Relaxed structures: C2/m Ga2O3(100) on P42/ncm AuBr(001)

2 cells of Ga2O3(100) on 2 of AuBr(001), with [010] along [110]; the film is strained by +1.9% and −2.7% in the plane and +0.5% along its normal. The learned potential PET-MAD placed the film on the substrate, for up to three pairs of terminations. DFT then relaxed up to 6 Å on each side of the interface, with the rest of the substrate held and the rest of the film rigid, and the same atoms of each slab alone.

The interface (12 Au, 12 Br, 32 Ga and 48 O atoms), relaxed in r2SCAN+rVV10:
104
Lattice="4.1836 4.1836 0 -4.1836 4.1836 0 0 0 56" pbc="T T F"
Br 0.002 2.089 7.327
Br 0.002 6.273 7.327
Au -1.042 3.131 9.322
Au -3.136 5.225 9.319
Au 1.048 5.225 9.319
Au -1.042 7.314 9.322
Br -2.089 4.176 11.306
Br 2.095 4.176 11.306
Br 0 2.092 13.608
Br 0 6.276 13.608
Au -1.046 1.046 15.594
Au -3.138 3.138 15.594
Au 1.046 3.138 15.594
Au -1.046 5.23 15.594
Br -2.092 4.184 17.581
Br 2.092 4.184 17.581
Br -0.008 6.296 19.843
Br -0.016 2.11 19.899
Au 3.121 3.14 21.831
Au 1.017 5.243 21.832
Au 1.022 1.05 21.879
Au -1.078 3.148 21.881
Br 2.011 4.135 23.81
Br -2.147 4.17 23.871
O 0.097 0.53 26.714
O -1.712 2.339 26.693
O 2.185 2.618 26.723
O 0.376 4.428 26.697
Ga 0.235 2.481 26.965
Ga 2.328 4.575 26.957
Ga -2.898 3.52 27.546
Ga -0.807 5.611 27.547
O -1.846 4.558 28.643
O 0.247 6.651 28.641
O 0.213 2.502 28.857
O 2.306 4.595 28.853
Ga -0.806 1.429 29.91
Ga 1.287 3.523 29.907
Ga -1.918 4.631 30.588
Ga 0.175 6.723 30.588
O -3.833 4.455 30.725
O -1.74 6.547 30.723
O -1.969 2.589 30.792
O 0.124 4.682 30.791
O -1.777 4.502 32.61
O 0.314 6.593 32.61
O 0.107 2.59 32.7
O 2.199 4.682 32.7
Ga -1.819 2.423 32.784
Ga 0.273 4.515 32.784
Ga 1.264 1.449 33.573
Ga 3.356 3.541 33.573
O 0.25 0.371 34.65
O 2.342 2.463 34.65
O -1.912 2.527 34.715
O 0.18 4.619 34.715
Ga -0.836 3.543 35.793
Ga 1.256 5.635 35.793
Ga 0.155 0.475 36.58
Ga 2.247 2.567 36.58
O 0.322 2.401 36.665
O 2.413 4.493 36.665
O -1.977 4.675 36.754
O 0.115 6.767 36.754
O 0.31 0.322 38.582
O 2.402 2.414 38.582
O -1.989 2.594 38.671
O 0.103 4.686 38.671
Ga -1.823 4.519 38.756
Ga 0.269 6.611 38.756
Ga -0.832 1.453 39.545
Ga 1.26 3.545 39.545
O 0.246 2.467 40.622
O 2.338 4.559 40.622
O -1.916 4.623 40.687
O 0.176 6.715 40.687
Ga -2.932 3.547 41.764
Ga -0.84 5.639 41.764
O -1.774 2.405 42.637
Ga 0.151 2.571 42.552
O 0.317 4.497 42.637
Ga 2.243 4.663 42.552
O 0.111 0.496 42.726
O 2.202 2.588 42.726
O 0.302 2.41 44.545
O 2.394 4.502 44.545
O -2.018 4.727 44.614
O 0.074 6.819 44.614
Ga 0.25 0.367 44.759
Ga 2.342 2.458 44.759
Ga -0.86 3.568 45.429
Ga 1.232 5.66 45.429
O -1.877 2.493 46.483
O 0.215 4.585 46.483
O 0.177 0.439 46.708
O 2.268 2.531 46.708
Ga 1.23 1.477 47.807
Ga 3.322 3.569 47.807
Ga -1.903 2.516 48.375
Ga 0.189 4.608 48.375
O -1.761 4.468 48.642
O 0.331 6.56 48.642
O 0.044 2.661 48.662
O 2.136 4.753 48.662

The strained slab of C2/m Ga2O3(100) alone (32 Ga and 48 O atoms), relaxed in r2SCAN+rVV10:
80
Lattice="4.1836 4.1836 0 -4.1836 4.1836 0 0 0 35.84" pbc="T T F"
O -1.718 2.341 6.941
O 0.374 4.433 6.941
O 0.089 0.534 6.963
O 2.181 2.626 6.963
Ga 0.23 2.485 7.219
Ga 2.322 4.577 7.219
Ga -2.902 3.525 7.793
Ga -0.81 5.617 7.793
O -1.848 4.563 8.89
O 0.244 6.654 8.89
O 0.21 2.506 9.109
O 2.302 4.598 9.109
Ga -0.808 1.433 10.163
Ga 1.284 3.525 10.163
Ga -1.919 4.634 10.839
Ga 0.172 6.726 10.839
O -1.972 2.593 11.043
O -3.834 4.458 10.975
O 0.12 4.685 11.043
O -1.742 6.55 10.975
O -1.781 4.506 12.863
O 0.311 6.597 12.863
Ga -1.823 2.427 13.037
O 0.104 2.594 12.952
Ga 0.269 4.519 13.037
O 2.195 4.686 12.952
Ga 1.26 1.453 13.825
Ga 3.352 3.545 13.825
O 0.246 0.375 14.903
O 2.338 2.467 14.903
O -1.915 2.531 14.968
O 0.176 4.622 14.968
Ga -0.84 3.547 16.045
Ga 1.252 5.639 16.045
Ga 0.151 0.479 16.833
Ga 2.243 2.571 16.833
O 0.318 2.405 16.918
O 2.409 4.497 16.918
O -1.981 4.679 17.007
O 0.111 6.771 17.007
O 0.306 0.326 18.834
O 2.398 2.418 18.834
O -1.993 2.598 18.924
O 0.099 4.69 18.924
Ga -1.827 4.523 19.009
Ga 0.265 6.615 19.009
Ga -0.836 1.457 19.797
Ga 1.256 3.549 19.797
O 0.242 2.471 20.874
O -1.92 4.627 20.94
O 2.334 4.563 20.874
O 0.172 6.718 20.94
Ga -2.936 3.551 22.017
Ga -0.844 5.643 22.017
Ga 0.147 2.575 22.805
Ga 2.239 4.667 22.805
O -1.778 2.409 22.89
O 0.313 4.501 22.89
O 0.107 0.5 22.979
O 2.199 2.592 22.979
O 0.298 2.414 24.798
O 2.39 4.506 24.798
O -2.022 4.731 24.867
O 0.07 6.822 24.867
Ga 0.246 0.37 25.012
Ga 2.338 2.462 25.012
Ga -0.864 3.572 25.681
Ga 1.228 5.663 25.681
O -1.881 2.497 26.736
O 0.211 4.589 26.736
O 0.173 0.443 26.961
O 2.264 2.535 26.961
Ga 1.226 1.481 28.06
Ga 3.318 3.573 28.06
Ga -1.906 2.52 28.628
Ga 0.186 4.612 28.628
O 0.041 2.665 28.915
O -1.765 4.472 28.894
O 2.132 4.757 28.915
O 0.327 6.564 28.894
